Relaxed point defects in Zr2Ti2GaC3 (P63/mmc)

Each is one defect in a periodic cell, named by the atoms that it adds and removes. Nearby atoms may have rearranged, and its site needn't be the most stable one. Unless it was free, the lattice is the bulk crystal's, which may come from another functional.

One interstitial P atom (C42Ga14PTi28Zr28), relaxed in r2SCAN with the lattice free:
113
Lattice="6.4697 5.5987 0 1.6238 -8.4053 0 0 0 -23.9911" pbc="T T T"
C 1.629 -8.366 -23.988
C 3.245 -5.563 -23.988
C 1.622 -2.76 -23.988
C 4.86 -2.764 -23.987
C 3.242 0.04 -23.985
C 6.478 0.036 -23.986
Zr 1.625 -6.495 -22.652
Zr 3.242 -3.698 -22.655
Zr 6.48 -3.697 -22.656
Zr 1.62 -0.895 -22.653
Zr 4.86 -0.895 -22.654
Zr 3.241 1.907 -22.654
Zr 6.475 1.907 -22.655
C 1.625 -4.629 -21.147
C 4.862 -4.63 -21.146
C 3.241 -1.828 -21.145
C 6.478 -1.83 -21.146
C 1.621 0.975 -21.145
C 4.857 0.972 -21.145
C 6.475 3.772 -21.147
Ti 1.627 -8.364 -20.132
Ti 3.244 -5.564 -20.132
Ti 1.623 -2.762 -20.131
Ti 4.86 -2.764 -20.133
Ti 3.24 0.039 -20.131
Ti 6.476 0.038 -20.131
Ti 4.857 2.84 -20.132
Ga 1.625 -6.496 -17.998
Ga 3.244 -3.696 -17.998
Ga 6.476 -3.697 -17.998
Ga 1.62 -0.895 -17.998
Ga 4.86 -0.897 -17.998
Ga 3.241 1.915 -17.998
Ga 6.473 1.907 -17.998
Ti 1.627 -8.364 -15.864
Ti 3.244 -5.564 -15.863
Ti 1.623 -2.762 -15.864
Ti 4.86 -2.764 -15.863
Ti 3.24 0.039 -15.865
Ti 6.476 0.038 -15.865
Ti 4.857 2.84 -15.863
C 3.241 -1.828 -14.851
C 1.621 0.975 -14.85
C 4.857 0.972 -14.85
C 1.625 -4.629 -14.849
C 4.862 -4.63 -14.849
C 6.478 -1.83 -14.849
C 6.475 3.772 -14.848
Zr 1.625 -6.495 -13.343
Zr 3.242 -3.698 -13.341
Zr 6.48 -3.697 -13.34
Zr 1.62 -0.895 -13.342
Zr 4.86 -0.895 -13.341
Zr 3.241 1.907 -13.341
Zr 6.475 1.907 -13.341
C 1.629 -8.366 -12.008
C 3.245 -5.563 -12.008
C 1.622 -2.76 -12.008
C 4.86 -2.764 -12.009
C 3.242 0.04 -12.01
C 6.478 0.036 -12.01
C 4.857 2.842 -12.005
Zr 1.621 -4.628 -10.664
Zr 4.874 -4.632 -10.669
Zr 3.238 -1.832 -10.679
Zr 6.48 -1.829 -10.664
Zr 1.618 0.973 -10.677
Zr 4.865 0.977 -10.663
Zr 6.471 3.773 -10.652
C 1.626 -6.497 -9.186
C 3.237 -3.699 -9.159
C 6.484 -3.696 -9.16
C 1.605 -0.9 -9.151
C 4.859 -0.899 -9.194
C 3.253 1.902 -9.175
C 6.48 1.922 -9.177
Ti 3.282 -5.595 -8.189
Ti 4.848 -2.759 -8.17
Ti 3.236 0.017 -8.193
Ti 1.611 -8.336 -8.11
Ti 1.637 -2.754 -8.139
Ti 6.469 0.048 -8.144
Ti 4.872 2.853 -8.083
Ga 1.816 -5.501 -6.002
Ga 4.695 -4.557 -6.002
Ga 3.314 -1.877 -6.002
Ga 6.245 -1.751 -6.002
Ga 4.585 0.71 -6.002
Ga 1.872 0.917 -6.002
Ga 6.72 1.933 -6.002
P 6.046 4.216 -6.002
Ti 1.611 -8.336 -3.894
Ti 1.637 -2.754 -3.866
Ti 6.469 0.048 -3.861
Ti 4.872 2.853 -3.921
Ti 3.282 -5.595 -3.815
Ti 4.848 -2.759 -3.835
Ti 3.236 0.017 -3.811
C 1.605 -0.9 -2.854
C 1.626 -6.497 -2.819
C 3.237 -3.699 -2.845
C 6.484 -3.696 -2.844
C 4.859 -0.899 -2.81
C 3.253 1.902 -2.829
C 6.48 1.922 -2.828
Zr 6.471 3.773 -1.352
Zr 1.621 -4.628 -1.34
Zr 4.874 -4.632 -1.335
Zr 3.238 -1.832 -1.325
Zr 6.48 -1.829 -1.34
Zr 1.618 0.973 -1.328
Zr 4.865 0.977 -1.342
C 4.857 2.842 0

One interstitial Co atom (C42CoGa14Ti28Zr28, net moment 1.6 μB), relaxed in r2SCAN with the lattice free:
113
Lattice="6.4716 5.6045 0 1.6179 -8.4068 0 0 0 -24.0123" pbc="T T T"
Zr 1.617 -6.547 -22.68
Zr 3.236 -3.748 -22.689
Zr 6.473 -3.736 -22.689
Zr 1.617 -0.936 -22.68
Zr 4.844 -0.938 -22.689
Zr 3.23 1.863 -22.68
Zr 6.469 1.863 -22.707
C 1.62 -4.694 -21.2
C 4.851 -4.678 -21.183
C 3.231 -1.872 -21.183
C 6.471 -1.872 -21.183
C 1.615 0.929 -21.155
C 4.833 0.934 -21.2
C 6.482 3.744 -21.2
Ti 1.614 -2.85 -20.205
Ti 4.851 -2.807 -20.18
Ti 6.432 0.017 -20.205
Ti 4.888 2.818 -20.205
Ti 1.619 -8.403 -20.126
Ti 3.239 -5.618 -20.126
Ti 3.223 -0.006 -20.126
Ga 1.33 -6.25 -18.066
Ga 1.503 -1.333 -18.066
Ga 3.63 1.963 -18.066
Ga 6.335 -3.778 -18.012
Ga 3.268 -3.607 -18.012
Ga 4.95 -1.037 -18.012
Ga 6.469 1.863 -18.007
Co 1.615 0.929 -17.526
Ti 3.24 -5.556 -15.886
Ti 8.037 -2.828 -15.886
Ti 3.276 -0.038 -15.886
Ti 1.613 -2.847 -15.822
Ti 4.851 -2.807 -15.838
Ti 6.436 0.017 -15.822
Ti 4.886 2.815 -15.822
C 1.615 0.929 -14.931
C 1.609 -4.684 -14.825
C 4.862 -4.675 -14.836
C 3.228 -1.883 -14.836
C 6.463 -1.864 -14.836
C 4.846 0.939 -14.825
C 6.479 3.73 -14.825
Zr 1.617 -6.545 -13.349
Zr 3.236 -3.743 -13.326
Zr 6.469 -3.738 -13.326
Zr 1.615 -0.937 -13.349
Zr 4.848 -0.941 -13.326
Zr 3.231 1.862 -13.349
Zr 6.469 1.863 -13.314
C 3.232 -5.612 -12.004
C 1.616 -2.803 -11.998
C 4.851 -2.807 -11.993
C 3.232 -0.003 -12.004
C 6.472 -0.008 -11.998
C 4.847 2.796 -11.998
C 6.471 5.6 -12.004
Zr 1.617 -4.677 -10.661
Zr 4.85 -4.677 -10.661
Zr 3.232 -1.872 -10.661
Zr 6.471 -1.873 -10.661
Zr 1.615 0.929 -10.669
Zr 4.849 0.928 -10.661
Zr 6.469 3.733 -10.661
C 1.615 -6.544 -9.158
C 3.233 -3.741 -9.155
C 6.469 -3.742 -9.155
C 1.615 -0.939 -9.158
C 4.851 -0.939 -9.155
C 3.233 1.863 -9.158
C 6.469 1.863 -9.156
Ti 3.233 -5.611 -8.143
Ti 1.615 -2.807 -8.142
Ti 4.851 -2.807 -8.141
Ti 3.232 -0.005 -8.143
Ti 6.469 -0.005 -8.142
Ti 4.851 2.797 -8.142
Ti 6.47 5.6 -8.143
Ga 1.617 -4.676 -6.007
Ga 4.849 -4.678 -6.007
Ga 3.232 -1.871 -6.007
Ga 6.471 -1.874 -6.007
Ga 1.615 0.929 -6.007
Ga 4.85 0.928 -6.007
Ga 6.468 3.733 -6.007
Ti 3.233 -5.61 -3.871
Ti 1.616 -2.807 -3.872
Ti 4.851 -2.807 -3.872
Ti 3.232 -0.005 -3.871
Ti 6.469 -0.006 -3.872
Ti 4.85 2.797 -3.872
Ti 6.469 5.6 -3.871
C 1.615 -6.544 -2.857
C 3.233 -3.742 -2.858
C 6.469 -3.742 -2.858
C 1.615 -0.939 -2.857
C 4.851 -0.939 -2.858
C 3.233 1.863 -2.857
C 6.469 1.863 -2.858
Zr 1.616 -4.676 -1.352
Zr 4.85 0.929 -1.352
Zr 6.469 3.733 -1.352
Zr 4.851 -4.676 -1.35
Zr 3.233 -1.873 -1.35
Zr 6.469 -1.873 -1.35
Zr 1.615 0.929 -1.348
C 3.232 -5.611 -0.013
C 1.616 -2.806 -0.017
C 4.851 -2.807 -0.016
C 3.233 -0.004 -0.013
C 6.469 -0.007 -0.017
C 4.849 2.798 -0.017
C 6.47 5.599 -0.013

One interstitial Cl atom (C42ClGa14Ti28Zr28), relaxed in r2SCAN with the lattice free:
113
Lattice="6.4852 5.6111 0.0001 1.6224 -8.418 -0.0077 0.0162 -0.0192 -24.0008" pbc="T T T"
C 3.286 -5.681 -23.977
C 1.666 -2.873 -23.979
C 4.908 -2.876 -23.984
C 0.043 -0.065 -23.973
C 3.288 -0.066 -23.982
C 6.534 -0.069 -23.978
C 4.908 2.737 -23.974
Zr 4.912 -1.003 -22.662
Zr 1.672 -6.622 -22.632
Zr 3.277 -3.811 -22.643
Zr 6.528 -3.812 -22.648
Zr 1.666 -1.001 -22.636
Zr 3.29 1.808 -22.638
Zr 6.536 1.802 -22.634
C 4.9 -4.742 -21.152
C 3.277 -1.931 -21.169
C 4.922 0.869 -21.159
C 6.533 3.673 -21.162
C 1.669 -4.76 -21.101
C 6.536 -1.954 -21.135
C 1.674 0.866 -21.108
Ti 4.86 -2.856 -20.167
Ti 3.347 -0.05 -20.152
Ti 3.311 -5.665 -20.1
Ti 1.653 -2.865 -20.101
Ti 0.051 -0.101 -20.116
Ti 6.519 -0.106 -20.136
Ti 4.916 2.756 -20.118
Cl 1.754 -6.798 -18.292
Ga 5.893 -3.838 -17.953
Ga 3.228 -3.741 -17.961
Ga 2.353 -1.143 -17.963
Ga 4.968 -1.058 -17.96
Ga 6.104 1.374 -17.955
Ga 3.407 1.851 -17.956
Ga 6.544 3.743 -17.964
Ti 3.332 -5.601 -15.82
Ti 1.636 -2.852 -15.827
Ti 4.846 -2.807 -15.763
Ti 3.299 -0.02 -15.774
Ti 6.438 -0.041 -15.752
Ti 4.898 2.782 -15.798
Ti 6.493 5.499 -15.812
C 1.636 0.897 -14.855
C 1.645 -4.731 -14.839
C 4.876 -4.713 -14.772
C 3.251 -1.9 -14.755
C 6.512 -1.921 -14.809
C 6.507 3.714 -14.755
C 4.893 0.901 -14.746
Zr 1.647 -6.592 -13.311
Zr 3.257 -3.777 -13.283
Zr 6.505 -3.782 -13.283
Zr 1.641 -0.975 -13.287
Zr 4.879 -0.974 -13.256
Zr 3.266 1.84 -13.278
Zr 6.509 1.836 -13.281
C 3.261 -5.653 -11.956
C 1.643 -2.843 -11.947
C 4.884 -2.847 -11.944
C 0.021 -0.034 -11.947
C 3.262 -0.038 -11.942
C 6.511 -0.042 -11.948
C 4.884 2.765 -11.946
Zr 1.644 -4.718 -10.621
Zr 4.884 -4.718 -10.617
Zr 3.262 -1.912 -10.608
Zr 6.509 -1.912 -10.618
Zr 1.642 0.894 -10.617
Zr 4.889 0.897 -10.611
Zr 6.506 3.702 -10.612
C 1.644 -6.589 -9.111
C 3.265 -3.783 -9.11
C 6.509 -3.783 -9.111
C 1.644 -0.977 -9.106
C 4.886 -0.978 -9.105
C 3.265 1.829 -9.104
C 6.508 1.829 -9.108
Ti 3.265 -5.655 -8.102
Ti 1.643 -2.85 -8.095
Ti 4.888 -2.85 -8.096
Ti 0.024 -0.042 -8.094
Ti 3.265 -0.041 -8.094
Ti 6.51 -0.043 -8.098
Ti 4.887 2.764 -8.093
Ga 1.649 -4.725 -5.964
Ga 4.889 -4.726 -5.966
Ga 3.266 -1.918 -5.962
Ga 6.515 -1.914 -5.964
Ga 1.641 0.896 -5.959
Ga 4.887 0.896 -5.961
Ga 6.508 3.696 -5.96
Ti 3.268 -5.658 -3.83
Ti 1.646 -2.853 -3.829
Ti 4.89 -2.853 -3.832
Ti 0.026 -0.046 -3.824
Ti 3.268 -0.045 -3.829
Ti 6.513 -0.046 -3.829
Ti 4.889 2.761 -3.827
C 1.648 -6.594 -2.818
C 3.269 -3.787 -2.818
C 6.512 -3.789 -2.82
C 1.648 -0.982 -2.815
C 4.89 -0.983 -2.821
C 3.27 1.824 -2.814
C 6.512 1.824 -2.814
Zr 1.648 -4.725 -1.309
Zr 4.891 -4.725 -1.313
Zr 3.268 -1.918 -1.312
Zr 6.514 -1.92 -1.313
Zr 1.649 0.887 -1.304
Zr 4.894 0.89 -1.31
Zr 6.512 3.693 -1.308
